Relaxed point defects in OsMg17S18 (Pmmm)

Each is one defect in a periodic cell, named by the atoms that it adds and removes. Nearby atoms may have rearranged, and its site needn't be the most stable one. Unless it was free, the lattice is the bulk crystal's, which may come from another functional.

S in place of one Os atom (Mg51Os2S55, charge -2), loosely relaxed in r2SCAN+rVV10:
108
Lattice="0 -10.9288 0 -11.016 0 0 0 0 -15.4749" pbc="T T T"
Mg -9.29 -9.184 -13.014
Mg -1.757 -9.187 -13.006
Mg -9.213 -1.782 -12.967
Mg -1.813 -1.783 -12.971
S -7.344 -0.027 -12.998
S -3.681 -0.027 -12.997
Mg -5.513 -9.141 -12.943
S -7.327 -7.283 -12.884
S -3.695 -7.288 -12.882
Mg -9.167 -5.471 -12.883
Mg -5.508 -5.471 -12.869
Mg -1.859 -5.469 -12.883
S -7.339 -3.658 -12.88
S -3.679 -3.658 -12.874
S -0.002 -3.666 -12.898
Mg -5.51 -1.816 -12.938
S -0.01 -7.257 -12.848
S -0.009 -0.06 -12.704
S -9.161 -9.114 -10.315
S -5.511 -9.142 -10.329
S -1.863 -9.113 -10.31
Mg -7.348 -7.31 -10.333
Mg -3.676 -7.309 -10.332
Mg -0.004 -7.307 -10.322
S -9.18 -5.473 -10.298
S -5.512 -5.478 -10.291
S -1.842 -5.473 -10.296
Mg -3.68 -3.65 -10.321
Mg -7.342 -3.649 -10.323
Mg -0.003 -3.638 -10.331
S -9.155 -1.85 -10.296
S -1.867 -1.852 -10.295
S -5.511 -1.817 -10.322
Mg -7.359 -0.016 -10.345
Mg -3.662 -0.017 -10.346
Mg -0.005 -0.022 -10.282
Mg -9.17 -9.119 -7.737
Mg -5.511 -9.132 -7.737
Mg -1.854 -9.119 -7.737
S -7.338 -7.302 -7.737
S -3.686 -7.302 -7.738
S -0.002 -7.303 -7.737
Mg -9.178 -5.476 -7.737
Mg -5.511 -5.48 -7.737
Mg -1.844 -5.476 -7.737
S -7.333 -3.66 -7.738
S -3.69 -3.659 -7.738
S -0.002 -3.656 -7.738
Mg -9.166 -1.844 -7.737
Mg -5.511 -1.827 -7.737
Mg -1.856 -1.844 -7.737
S -7.342 -0.013 -7.738
S -3.681 -0.014 -7.738
S -0.002 -0.014 -7.738
S -9.161 -9.115 -5.159
S -1.862 -9.114 -5.163
Mg -0.004 -7.308 -5.153
S -9.18 -5.473 -5.176
S -5.512 -5.479 -5.183
S -1.842 -5.473 -5.178
Mg -3.679 -3.65 -5.154
Mg -7.342 -3.65 -5.152
S -9.155 -1.851 -5.179
S -1.866 -1.853 -5.18
S -5.51 -1.818 -5.153
Mg -0.005 -0.022 -5.193
S -5.511 -9.143 -5.144
Mg -7.347 -7.31 -5.142
Mg -3.675 -7.31 -5.143
Mg -0.003 -3.639 -5.144
Mg -7.358 -0.016 -5.13
Mg -3.661 -0.017 -5.129
S -0.008 -0.062 -2.771
S -7.327 -7.283 -2.591
S -3.694 -7.289 -2.593
S -0.01 -7.257 -2.628
Mg -9.167 -5.471 -2.592
Mg -5.508 -5.471 -2.605
Mg -1.859 -5.469 -2.592
S -7.339 -3.658 -2.595
S -3.679 -3.657 -2.601
S -0.001 -3.666 -2.577
Mg -9.29 -9.185 -2.46
Mg -1.754 -9.188 -2.465
Mg -5.512 -9.142 -2.531
Mg -9.212 -1.783 -2.508
Mg -5.509 -1.816 -2.536
Mg -1.812 -1.784 -2.504
S -7.344 -0.027 -2.477
S -3.68 -0.027 -2.477
S -5.49 -9.458 0.001
S -10.875 -9.405 -0.001
S -8.639 -9.206 0.001
S -2.279 -9.188 0.001
Mg -7.295 -7.175 0
Mg -3.728 -7.229 0
Mg -0.028 -7.057 0
S -9.174 -5.462 0
S -5.505 -5.451 0
S -1.86 -5.454 0
Mg -7.349 -3.589 0
Mg -3.653 -3.59 0
Mg 0.001 -3.478 0
S -9.08 -1.842 0
S -5.485 -1.812 0
S -1.917 -1.842 0
Os -7.307 -0.116 0
Os -3.682 -0.1 0

S in place of one Os atom (Mg51Os2S55, charge -4), relaxed in r2SCAN+rVV10:
108
Lattice="0 -10.9288 0 -11.016 0 0 0 0 -15.4749" pbc="T T T"
Os -3.739 -10.894 -15.473
S -5.535 -9.18 -15.464
S -9.126 -9.099 -15.465
S -1.912 -9.107 -15.468
Mg -7.409 -7.404 -15.469
Mg -3.619 -7.412 -15.47
Mg -0.007 -7.426 -15.471
Mg -7.174 -4.024 -15.456
Mg -3.81 -4.048 -15.464
Mg -9.464 -1.401 -13.542
Mg -1.544 -1.413 -13.539
Mg -1.843 -9.071 -12.951
Mg -5.504 -1.874 -12.981
S -7.352 -0.006 -12.993
S -3.669 -0.007 -12.992
Mg -9.176 -9.068 -12.95
Mg -5.51 -9.146 -12.939
S -7.349 -7.294 -12.863
S -3.673 -7.298 -12.866
S -0.003 -7.193 -12.875
Mg -9.188 -5.362 -12.909
Mg -1.825 -5.36 -12.91
S -11.012 -3.512 -12.907
Mg -5.511 -5.503 -12.795
S -3.752 -3.752 -12.843
S -7.268 -3.74 -12.847
S 0 -10.698 -12.574
Mg -7.36 -3.615 -10.351
Mg -0.001 -3.547 -10.357
Mg -7.376 -0.017 -10.357
Mg -3.647 -0.016 -10.358
S -9.144 -9.063 -10.271
S -5.512 -9.135 -10.326
S -1.876 -9.064 -10.272
Mg -7.348 -7.28 -10.314
Mg -3.672 -7.28 -10.316
Mg -0.001 -7.282 -10.327
S -9.196 -5.44 -10.301
S -1.821 -5.441 -10.301
Mg -3.659 -3.617 -10.35
S -5.51 -1.802 -10.32
S -5.511 -5.492 -10.243
S -9.159 -1.805 -10.242
S -1.86 -1.805 -10.246
Mg -0.001 -0.023 -10.209
S -7.326 -10.912 -7.73
S -3.693 -10.91 -7.732
S 0 -10.886 -7.732
Mg -9.153 -9.082 -7.734
Mg -5.509 -9.113 -7.734
Mg -1.865 -9.083 -7.735
S -7.339 -7.274 -7.736
S -3.679 -7.275 -7.737
S -0.002 -7.27 -7.735
Mg -5.509 -5.463 -7.736
Mg -9.19 -5.438 -7.737
Mg -1.829 -5.438 -7.736
S -7.326 -3.646 -7.731
S -3.694 -3.648 -7.733
S 0 -3.634 -7.731
Mg -9.155 -1.822 -7.727
Mg -5.508 -1.807 -7.735
Mg -1.865 -1.823 -7.731
Mg -0.005 -0.014 -5.262
S -9.141 -9.069 -5.197
S -1.875 -9.069 -5.195
Mg -7.348 -7.287 -5.155
Mg -3.67 -7.287 -5.155
S -9.197 -5.451 -5.172
S -5.509 -5.504 -5.229
S -1.823 -5.453 -5.171
S -9.157 -1.811 -5.189
S -1.859 -1.811 -5.207
S -5.507 -9.136 -5.141
Mg -11.015 -7.29 -5.142
Mg -7.351 -3.63 -5.128
Mg -3.661 -3.627 -5.123
Mg -0.005 -3.567 -5.127
S -5.507 -1.806 -5.149
Mg -7.366 -0.014 -5.113
Mg -3.649 -0.018 -5.112
S -11.004 -10.72 -2.897
Mg -5.512 -5.517 -2.674
S -7.348 -7.308 -2.602
S -3.67 -7.312 -2.6
S -0.001 -7.211 -2.593
Mg -9.177 -5.391 -2.565
Mg -1.839 -5.39 -2.563
S -7.27 -3.754 -2.641
S -3.753 -3.767 -2.634
S -0.003 -3.548 -2.576
Mg -5.501 -9.155 -2.518
Mg -9.171 -9.095 -2.5
Mg -1.835 -9.093 -2.509
Mg -5.497 -1.89 -2.492
S -7.337 -0.01 -2.478
S -3.663 -0.013 -2.477
Mg -9.42 -1.514 -2.111
Mg -1.543 -1.462 -2
S -8.388 -2.109 -0.05
Os -7.323 -10.905 0
S -5.504 -5.712 -0.001
S -9.218 -5.483 0
S -1.775 -5.479 0.001
Mg -10.962 -3.448 -0.003
S -2.68 -2.086 -0.021
S -5.531 -1.46 0
S -0.01 -0.985 -0.014

Mg in place of one S atom (Mg52Os3S53, charge +2), relaxed in r2SCAN+rVV10:
108
Lattice="0 -10.9288 0 -11.016 0 0 0 0 -15.4749" pbc="T T T"
Os -3.68 -10.889 -15.472
Os -10.794 -10.793 -15.467
Os -7.573 -10.775 -15.467
S -5.552 -9.317 -15.47
S -1.801 -9.323 -15.469
Mg -3.678 -7.338 -15.472
Mg -6.909 -7.157 -15.451
S -9.184 -5.726 -15.468
Mg -7.319 -3.646 -15.471
Mg -0.036 -3.633 -15.471
S -9.176 -1.615 -15.471
Mg -0.455 -7.145 -15.449
S -3.673 -10.927 -13.007
S -10.998 -7.367 -12.983
S -7.36 -7.362 -12.974
S -3.671 -7.298 -12.954
S -11.006 -3.669 -12.959
S -7.355 -3.668 -12.956
S -10.993 -0.025 -13.006
S -7.367 -0.022 -13.008
Mg -5.506 -9.163 -12.901
Mg -1.839 -9.166 -12.902
Mg -9.18 -5.513 -12.909
Mg -5.481 -5.445 -12.888
Mg -1.868 -5.443 -12.889
S -3.673 -3.581 -12.944
Mg -9.179 -1.839 -12.896
Mg -5.521 -1.791 -12.912
Mg -1.824 -1.791 -12.912
Mg -9.177 -9.266 -12.743
S -1.84 -5.471 -10.352
S -9.18 -9.115 -10.295
S -5.51 -9.128 -10.337
S -1.833 -9.128 -10.338
Mg -7.325 -7.291 -10.322
Mg -3.67 -7.306 -10.326
Mg -0.017 -7.293 -10.323
S -9.18 -5.491 -10.35
S -5.501 -5.47 -10.35
Mg -11.01 -3.655 -10.325
Mg -7.349 -3.655 -10.326
Mg -3.672 -3.626 -10.328
S -9.18 -1.83 -10.335
S -5.519 -1.817 -10.343
S -1.825 -1.819 -10.343
Mg -7.343 -0.016 -10.301
Mg -3.672 -0.01 -10.32
Mg -0.002 -0.016 -10.302
Mg -9.181 -9.117 -7.761
Mg -5.506 -9.121 -7.737
Mg -1.838 -9.122 -7.737
S -7.337 -7.293 -7.737
S -3.671 -7.294 -7.733
S -0.009 -7.294 -7.738
Mg -9.181 -5.484 -7.737
Mg -5.506 -5.474 -7.737
Mg -1.838 -5.475 -7.737
S -7.344 -3.661 -7.734
S -3.671 -3.653 -7.733
S -0.001 -3.66 -7.734
Mg -9.179 -1.84 -7.739
Mg -5.51 -1.832 -7.738
Mg -1.835 -1.83 -7.738
S -7.343 -0.016 -7.741
S -3.672 -0.012 -7.733
S -0.002 -0.016 -7.741
S -9.18 -9.118 -5.23
Mg -7.325 -7.292 -5.154
Mg -0.017 -7.294 -5.155
Mg -7.337 -0.023 -5.188
Mg -0.007 -0.025 -5.187
S -5.514 -9.128 -5.131
S -1.827 -9.129 -5.129
Mg -3.67 -7.309 -5.144
S -9.18 -5.498 -5.117
S -5.504 -5.476 -5.115
S -1.836 -5.477 -5.113
Mg -11.009 -3.658 -5.145
Mg -7.349 -3.657 -5.145
Mg -3.672 -3.629 -5.143
S -9.18 -1.83 -5.139
S -5.519 -1.819 -5.13
S -1.824 -1.822 -5.129
Mg -3.671 -0.011 -5.149
Mg -9.175 -9.294 -2.834
Mg -5.507 -9.167 -2.564
Mg -1.836 -9.17 -2.561
Mg -9.179 -5.516 -2.555
Mg -5.481 -5.449 -2.578
Mg -1.867 -5.447 -2.576
Mg -9.179 -1.844 -2.573
Mg -5.522 -1.794 -2.561
Mg -1.823 -1.793 -2.561
S -3.673 -10.927 -2.464
S -10.976 -7.393 -2.458
S -7.379 -7.386 -2.47
S -3.671 -7.302 -2.517
S -11.005 -3.675 -2.511
S -7.355 -3.673 -2.514
S -3.673 -3.583 -2.53
S -10.987 -0.027 -2.462
S -7.371 -0.025 -2.461
Mg -9.2 -8.702 -0.1
S -5.403 -5.334 0
S -1.951 -5.325 0.001
Mg -3.681 -3.372 0.002
S -5.609 -1.518 -0.001
S -1.736 -1.507 -0.001

Mg in place of one S atom (Mg52Os3S53, charge -2, atomic moments summing to 1.6 μB), loosely relaxed in r2SCAN+rVV10:
108
Lattice="0 -10.9288 0 -11.016 0 0 0 0 -15.4749" pbc="T T T"
Os -0.04 -1.812 -14.546
S -7.298 -10.85 -13.062
Mg -9.105 -9.092 -13.136
S -3.672 -10.871 -13.002
Mg -5.49 -9.065 -12.95
Mg -5.486 -1.752 -13.018
Mg -1.8 -9.109 -12.941
S -10.989 -7.257 -12.924
S -3.64 -7.26 -12.896
S -7.329 -7.232 -12.877
Mg -5.492 -5.451 -12.939
Mg -9.168 -5.409 -12.917
Mg -1.796 -5.404 -12.909
S -7.309 -3.615 -12.901
S -3.673 -3.645 -12.858
S -10.964 -10.778 -12.845
S -10.978 -3.674 -12.84
Mg -1.98 -1.774 -12.811
Mg -9.029 -1.75 -12.824
Mg -10.983 -10.863 -10.36
Mg -7.345 -10.847 -10.353
Mg -10.996 -3.606 -10.36
S -5.51 -1.753 -10.359
Mg -3.667 -10.884 -10.334
S -9.149 -9.055 -10.305
S -5.489 -9.079 -10.329
S -1.843 -9.07 -10.305
Mg -10.988 -7.268 -10.347
Mg -7.339 -7.257 -10.331
Mg -3.655 -7.252 -10.334
S -9.154 -5.436 -10.293
S -5.494 -5.431 -10.308
S -1.821 -5.448 -10.293
Mg -7.319 -3.609 -10.33
Mg -3.666 -3.614 -10.327
S -9.138 -1.771 -10.298
S -1.836 -1.772 -10.292
S -10.998 -3.6 -7.761
S -11.002 -10.898 -7.747
S -7.321 -10.894 -7.734
S -3.664 -10.897 -7.736
Mg -9.158 -9.077 -7.741
Mg -5.495 -9.082 -7.739
Mg -1.823 -9.077 -7.741
S -10.999 -7.261 -7.739
S -7.316 -7.256 -7.737
S -3.666 -7.259 -7.739
Mg -9.16 -5.439 -7.748
Mg -5.495 -5.433 -7.74
Mg -1.819 -5.442 -7.75
S -7.323 -3.598 -7.738
S -3.665 -3.6 -7.74
Mg -9.156 -1.772 -7.725
Mg -5.502 -1.771 -7.744
Mg -1.822 -1.777 -7.724
S -9.155 -9.07 -5.157
S -5.486 -9.097 -5.158
S -1.833 -9.088 -5.165
Mg -7.323 -7.269 -5.162
Mg -3.669 -7.266 -5.158
S -1.82 -5.457 -5.196
S -9.157 -5.442 -5.19
S -5.495 -5.434 -5.181
Mg -11 -3.618 -5.198
Mg -3.662 -3.609 -5.152
S -9.151 -1.787 -5.15
S -1.824 -1.785 -5.154
Mg -10.982 -10.884 -5.146
Mg -7.35 -10.873 -5.105
Mg -3.659 -10.91 -5.127
Mg -10.99 -7.278 -5.15
Mg -7.322 -3.604 -5.143
S -5.51 -1.762 -5.132
S -10.99 -3.662 -2.689
S -10.979 -10.879 -2.621
Mg -1.824 -9.124 -2.554
S -10.99 -7.284 -2.571
S -7.303 -7.252 -2.628
S -3.661 -7.287 -2.606
Mg -9.122 -5.463 -2.61
Mg -1.853 -5.466 -2.622
Mg -5.489 -5.44 -2.559
S -3.655 -3.653 -2.647
S -7.327 -3.623 -2.589
S -3.648 -10.909 -2.482
Mg -5.484 -9.116 -2.532
Mg -9.183 -1.771 -2.506
Mg -5.476 -1.779 -2.491
Mg -1.778 -1.782 -2.505
S -7.305 -10.887 -2.442
Mg -9.069 -9.1 -2.38
Mg -11.01 -4.006 -0.226
Mg -10.555 -10.395 -0.067
S -2.099 -1.733 -0.063
Os -3.687 -10.912 -0.001
Os -7.752 -10.347 -0.023
S -5.523 -9.204 -0.004
S -1.895 -9.163 -0.017
Mg -7.466 -7.534 -0.019
Mg -3.741 -7.358 -0.012
Mg -0.028 -7.271 0
S -9.103 -5.54 -0.033
S -5.533 -5.468 -0.011
S -1.895 -5.537 -0.033
Mg -3.679 -3.647 -0.023
Mg -7.284 -3.493 -0.004
S -5.338 -1.803 -0.016
S -8.925 -1.516 -0.027

Mg in place of one S atom (Mg52Os3S53, charge -4), relaxed in r2SCAN+rVV10:
108
Lattice="0 -10.9288 0 -11.016 0 0 0 0 -15.4749" pbc="T T T"
S -5.567 -9.26 -15.469
Mg -3.674 -3.654 -15.458
S -5.405 -1.879 -15.453
Mg -7.637 -3.27 -15.414
Os -3.715 -0.057 -15.444
Os -10.662 -1.997 -14.616
Mg -9.01 -9.219 -13.195
S -3.632 -10.897 -12.974
Mg -5.526 -9.109 -12.963
Mg -1.767 -9.083 -12.951
S -10.956 -7.282 -12.961
Mg -1.808 -5.49 -12.993
Mg -5.463 -1.768 -12.971
S -3.655 -7.285 -12.871
Mg -9.171 -5.435 -12.936
Mg -5.485 -5.435 -12.928
S -0.056 -3.721 -12.89
S -7.317 -3.624 -12.862
Mg -1.817 -1.746 -12.9
S -7.276 -7.209 -12.818
S -3.66 -3.633 -12.837
S -10.993 -10.815 -12.749
Mg -8.973 -1.663 -12.701
S -7.194 -10.927 -12.641
Mg -10.961 -7.294 -10.402
Mg -11.014 -3.62 -10.381
Mg -10.983 -10.862 -10.31
Mg -3.659 -10.906 -10.345
S -9.137 -9.065 -10.251
S -5.441 -9.068 -10.266
S -1.837 -9.07 -10.287
Mg -7.319 -7.27 -10.336
Mg -3.648 -7.257 -10.325
S -1.802 -5.472 -10.306
S -9.159 -5.435 -10.297
S -5.477 -5.433 -10.275
Mg -7.306 -3.618 -10.314
Mg -3.636 -3.63 -10.324
S -5.451 -1.819 -10.256
S -1.827 -1.786 -10.296
Mg -7.292 -10.879 -10.236
S -9.168 -1.817 -10.223
Mg -1.813 -5.456 -7.754
Mg -9.168 -5.441 -7.759
S -11.012 -3.62 -7.758
S -11.009 -10.901 -7.73
S -7.321 -10.903 -7.7
S -3.645 -10.904 -7.729
Mg -9.163 -9.066 -7.741
Mg -5.468 -9.082 -7.732
Mg -1.83 -9.069 -7.738
S -11.003 -7.261 -7.736
S -7.31 -7.251 -7.743
S -3.654 -7.249 -7.728
Mg -5.481 -5.421 -7.74
S -7.328 -3.613 -7.724
S -3.634 -3.625 -7.739
Mg -9.166 -1.798 -7.698
Mg -5.473 -1.801 -7.721
Mg -1.83 -1.793 -7.741
Mg -0.005 -10.898 -5.166
S -9.176 -9.061 -5.184
S -5.47 -9.085 -5.192
S -1.849 -9.083 -5.173
Mg -3.681 -7.26 -5.157
Mg -7.3 -7.241 -5.209
S -1.833 -5.461 -5.191
S -9.166 -5.429 -5.215
S -5.479 -5.394 -5.211
Mg -3.661 -3.609 -5.16
Mg -0.004 -3.625 -5.203
S -9.186 -1.798 -5.169
S -5.493 -1.788 -5.165
S -1.851 -1.801 -5.188
Mg -7.336 -10.888 -5.116
Mg -3.672 -10.912 -5.111
Mg -11.003 -7.266 -5.133
Mg -7.337 -3.589 -5.121
S -7.249 -7.143 -2.765
S -7.324 -10.879 -2.655
S -0.101 -10.927 -2.701
S -0.003 -3.665 -2.717
S -3.7 -7.287 -2.63
S -0.002 -7.251 -2.58
Mg -9.124 -5.454 -2.632
Mg -1.884 -5.486 -2.587
Mg -5.504 -5.382 -2.555
S -7.377 -3.568 -2.56
S -3.681 -3.623 -2.642
S -3.696 -10.908 -2.464
Mg -5.588 -9.107 -2.503
Mg -1.86 -9.083 -2.54
Mg -9.122 -9.044 -2.537
Mg -1.844 -1.798 -2.502
Mg -9.239 -1.71 -2.466
Mg -5.549 -1.73 -2.454
Mg -0.03 -4.14 -0.287
Mg -10.914 -10.511 -0.15
Os -8.331 -9.737 -0.204
Mg -7.256 -7.298 -0.078
S -1.976 -5.536 -0.054
S -8.891 -1.043 -0.084
S -2.031 -9.223 -0.009
Mg -10.091 -7.771 -0.047
Mg -3.758 -7.373 -0.014
S -9.029 -5.467 -0.048
S -5.502 -5.488 -0.009
S -1.973 -1.819 -0.013

Mg in place of one S atom (Mg52Os3S53, charge +1, atomic moments summing to 0.7 μB), loosely relaxed in r2SCAN+rVV10:
108
Lattice="0 -10.9288 0 -11.016 0 0 0 0 -15.4749" pbc="T T T"
Os -7.899 -10.369 -15.472
Mg -10.101 -8.952 -15.421
S -10.894 -7.417 -13.254
S -7.333 -10.913 -13.073
Mg -1.815 -9.197 -12.97
S -3.621 -7.332 -12.951
S -11.007 -3.67 -12.969
Mg -5.492 -1.803 -12.963
S -10.979 -0.086 -13.016
S -3.68 -0.014 -13.004
Mg -5.483 -9.14 -12.928
S -7.295 -7.274 -12.875
Mg -9.097 -5.455 -12.913
Mg -5.481 -5.474 -12.908
Mg -1.896 -5.432 -12.91
S -7.308 -3.637 -12.883
S -3.681 -3.647 -12.864
Mg -9.132 -1.826 -12.912
Mg -1.849 -1.817 -12.916
Mg -9.013 -9.182 -12.82
S -1.789 -9.131 -10.385
S -9.193 -5.494 -10.353
S -1.789 -5.515 -10.369
S -9.19 -9.123 -10.331
S -5.495 -9.127 -10.332
Mg -10.998 -7.313 -10.281
Mg -7.314 -7.285 -10.319
Mg -3.653 -7.319 -10.338
S -5.475 -5.484 -10.31
Mg -7.316 -3.653 -10.327
Mg -11.006 -3.647 -10.342
Mg -3.675 -3.647 -10.325
S -9.163 -1.833 -10.33
S -5.515 -1.796 -10.339
S -1.834 -1.836 -10.327
Mg -11.009 -0.053 -10.337
Mg -7.34 -0.004 -10.321
Mg -3.668 -0.011 -10.337
Mg -9.169 -9.133 -7.727
Mg -5.492 -9.124 -7.737
Mg -1.814 -9.137 -7.735
S -11.002 -7.313 -7.731
S -7.342 -7.304 -7.737
S -3.635 -7.314 -7.739
Mg -9.171 -5.475 -7.737
Mg -5.485 -5.488 -7.737
Mg -1.818 -5.486 -7.736
S -11.009 -3.665 -7.739
S -7.333 -3.663 -7.74
S -3.652 -3.66 -7.739
Mg -9.165 -1.839 -7.737
Mg -5.501 -1.821 -7.737
Mg -1.827 -1.834 -7.737
S -11.005 -0.017 -7.738
S -7.341 -0.005 -7.736
S -3.651 -0.005 -7.739
Mg -10.998 -7.312 -5.166
Mg -7.319 -7.288 -5.152
S -5.478 -5.484 -5.166
Mg -7.317 -3.652 -5.151
Mg -3.678 -3.647 -5.15
S -9.191 -9.124 -5.128
S -5.497 -9.127 -5.144
S -1.795 -9.133 -5.093
Mg -3.655 -7.319 -5.138
S -9.193 -5.49 -5.126
S -1.794 -5.511 -5.11
Mg -11.008 -3.646 -5.134
S -9.165 -1.835 -5.147
S -5.517 -1.795 -5.136
S -1.837 -1.837 -5.15
Mg -11.01 -0.051 -5.137
Mg -7.345 0 -5.146
Mg -3.67 -0.012 -5.139
Mg -9.043 -9.184 -2.609
S -7.303 -7.275 -2.597
Mg -9.098 -5.451 -2.57
Mg -5.486 -5.475 -2.567
Mg -1.898 -5.434 -2.571
S -7.31 -3.634 -2.594
S -3.684 -3.648 -2.612
Mg -9.136 -1.825 -2.565
Mg -1.855 -1.819 -2.561
Mg -1.819 -9.195 -2.508
Mg -5.491 -9.139 -2.549
S -3.628 -7.332 -2.526
S -11.009 -3.667 -2.508
Mg -5.497 -1.801 -2.512
S -10.988 -0.089 -2.469
S -3.686 -0.013 -2.471
S -7.341 -10.911 -2.401
S -10.911 -7.401 -2.258
Os -3.774 -10.923 0
S -1.823 -9.448 -0.004
S -5.647 -9.303 0
Mg -7.34 -7.392 -0.002
Mg -3.752 -7.415 -0.002
Mg -0.074 -6.418 -0.02
S -5.533 -5.523 0
S -9.049 -5.271 -0.003
S -2.045 -5.303 0
Mg -3.786 -3.59 -0.002
Mg -7.227 -3.549 -0.002
Mg -0.027 -3.262 -0.001
S -5.432 -1.806 0.001
S -8.977 -1.557 0
S -2.031 -1.635 -0.001
Os -10.994 -0.364 -0.009

Mg in place of one S atom (Mg52Os3S53, charge -1, atomic moments summing to 0.8 μB), loosely relaxed in r2SCAN+rVV10:
108
Lattice="0 -10.9288 0 -11.016 0 0 0 0 -15.4749" pbc="T T T"
Os -3.671 -10.831 -15.469
Mg -0.119 -7.224 -15.472
Os -0.062 -1.798 -14.579
S -7.316 -10.858 -13.022
S -3.67 -10.856 -12.997
Mg -5.499 -1.744 -12.971
S -10.962 -10.784 -12.868
Mg -9.106 -9.113 -12.93
Mg -5.481 -9.064 -12.94
Mg -1.801 -9.104 -12.942
S -10.981 -7.262 -12.937
S -7.342 -7.262 -12.921
S -3.638 -7.248 -12.908
Mg -5.498 -5.454 -12.944
Mg -9.173 -5.418 -12.912
Mg -1.808 -5.395 -12.907
S -10.983 -3.666 -12.851
S -7.313 -3.621 -12.903
S -3.702 -3.609 -12.89
Mg -9.05 -1.771 -12.824
Mg -1.981 -1.772 -12.802
Mg -10.992 -10.875 -10.358
Mg -10.996 -3.606 -10.357
Mg -7.335 -10.864 -10.323
Mg -3.661 -10.875 -10.324
S -9.151 -9.057 -10.304
S -5.492 -9.078 -10.334
S -1.835 -9.065 -10.311
Mg -11.002 -7.256 -10.342
Mg -7.331 -7.255 -10.333
Mg -3.654 -7.251 -10.334
S -9.155 -5.443 -10.302
S -5.496 -5.436 -10.324
S -1.829 -5.436 -10.308
Mg -7.32 -3.615 -10.327
Mg -3.674 -3.609 -10.326
S -9.139 -1.774 -10.301
S -5.504 -1.756 -10.35
S -1.837 -1.772 -10.296
S -11 -3.605 -7.759
S -10.998 -10.898 -7.747
S -7.321 -10.894 -7.735
S -3.66 -10.895 -7.734
Mg -9.16 -9.075 -7.744
Mg -5.49 -9.078 -7.74
Mg -1.819 -9.077 -7.742
S -11.001 -7.257 -7.741
S -7.317 -7.259 -7.739
S -3.662 -7.257 -7.74
Mg -9.158 -5.441 -7.747
Mg -5.493 -5.437 -7.739
Mg -1.822 -5.438 -7.748
S -7.32 -3.605 -7.74
S -3.663 -3.604 -7.738
Mg -9.157 -1.781 -7.729
Mg -5.495 -1.777 -7.744
Mg -1.821 -1.779 -7.719
S -9.153 -9.072 -5.174
S -5.485 -9.096 -5.156
S -1.822 -9.083 -5.159
Mg -10.998 -7.268 -5.153
Mg -7.315 -7.268 -5.159
Mg -3.663 -7.266 -5.159
S -9.153 -5.453 -5.182
S -5.494 -5.441 -5.165
S -1.826 -5.449 -5.179
Mg -10.997 -3.622 -5.2
S -9.147 -1.792 -5.157
Mg -10.986 -10.896 -5.15
Mg -7.337 -10.887 -5.143
Mg -3.649 -10.902 -5.131
Mg -7.318 -3.612 -5.148
Mg -3.665 -3.603 -5.146
S -5.501 -1.764 -5.143
S -1.82 -1.785 -5.141
S -10.994 -3.669 -2.686
S -10.949 -10.881 -2.603
Mg -9.069 -9.134 -2.571
Mg -1.813 -9.121 -2.554
S -10.97 -7.302 -2.553
S -7.314 -7.285 -2.582
S -3.654 -7.273 -2.595
Mg -9.123 -5.474 -2.614
Mg -1.858 -5.451 -2.618
Mg -5.49 -5.443 -2.552
S -7.323 -3.633 -2.589
S -3.681 -3.613 -2.61
S -7.31 -10.892 -2.479
S -3.638 -10.891 -2.475
Mg -5.469 -9.112 -2.543
Mg -9.174 -1.798 -2.539
Mg -5.482 -1.766 -2.531
Mg -1.77 -1.778 -2.493
Mg -10.988 -4.007 -0.224
Mg -10.42 -10.416 -0.069
Os -7.54 -10.601 -0.018
S -5.49 -9.129 -0.004
S -1.803 -9.144 -0.018
Mg -7.562 -7.711 -0.018
Mg -3.704 -7.324 -0.013
S -9.116 -5.608 -0.031
S -1.907 -5.49 -0.031
S -5.501 -5.375 -0.009
Mg -7.32 -3.605 -0.005
Mg -3.701 -3.614 -0.016
S -2.156 -1.707 -0.049
S -8.924 -1.647 -0.046
S -5.595 -1.395 -0.01
